Relaxed point defects in Y5Ru2Sb (I4/mcm)

Each is one defect in a periodic cell, named by the atoms that it adds and removes. Nearby atoms may have rearranged, and its site needn't be the most stable one. Unless it was free, the lattice is the bulk crystal's, which may come from another functional.

One Sb vacancy (Ru16Sb7Y40), relaxed in r2SCAN:
63
Lattice="-7.7128 -7.7128 0 7.7128 -7.7128 0 0 0 13.5351" pbc="T T T"
Ru 1.054 -12.715 0.041
Ru -1.069 -10.506 0.021
Ru -5.002 -8.767 0.041
Ru 2.794 -8.782 0.021
Y 0 -7.713 0.03
Ru 5.002 -6.659 0.041
Ru -2.794 -6.644 0.021
Ru 1.069 -4.919 0.021
Ru -1.054 -2.711 0.041
Y -1.234 -12.764 1.824
Y 1.218 -10.367 1.818
Y -2.654 -8.931 1.818
Y 5.051 -8.947 1.824
Y -5.051 -6.479 1.824
Y 2.654 -6.494 1.818
Y -1.218 -5.059 1.818
Y 1.234 -2.662 1.824
Sb 0 -7.713 3.384
Sb -3.856 -3.856 3.384
Sb 3.856 -3.856 3.384
Y 1.234 -12.764 4.944
Y -1.218 -10.367 4.95
Y -5.051 -8.947 4.944
Y 2.654 -8.931 4.95
Y -2.654 -6.494 4.95
Y 5.051 -6.479 4.944
Y 1.218 -5.059 4.95
Y -1.234 -2.662 4.944
Ru -1.054 -12.715 6.727
Ru 1.069 -10.506 6.746
Ru -2.794 -8.782 6.746
Ru 5.002 -8.767 6.727
Y 0 -7.713 6.737
Ru -5.002 -6.659 6.727
Ru 2.794 -6.644 6.746
Ru -1.069 -4.919 6.746
Ru 1.054 -2.711 6.727
Y -3.856 -3.856 6.778
Y 3.856 -3.856 6.778
Y 0 0 6.863
Y 1.215 -12.763 8.601
Y -1.212 -10.352 8.57
Y -5.05 -8.928 8.601
Y 2.639 -8.924 8.57
Y -2.639 -6.501 8.57
Y 5.05 -6.498 8.601
Y 1.212 -5.074 8.57
Y -1.215 -2.662 8.601
Sb 0 -7.713 10.151
Sb -3.856 -3.856 10.151
Sb 3.856 -3.856 10.151
Sb 0 0 10.151
Y -1.215 -12.763 11.701
Y 1.212 -10.352 11.733
Y -2.639 -8.924 11.733
Y 5.05 -8.928 11.701
Y -5.05 -6.498 11.701
Y 2.639 -6.501 11.733
Y -1.212 -5.074 11.733
Y 1.215 -2.662 11.701
Y 0 0 13.44
Y -3.856 -3.856 13.525
Y 3.856 -3.856 13.525
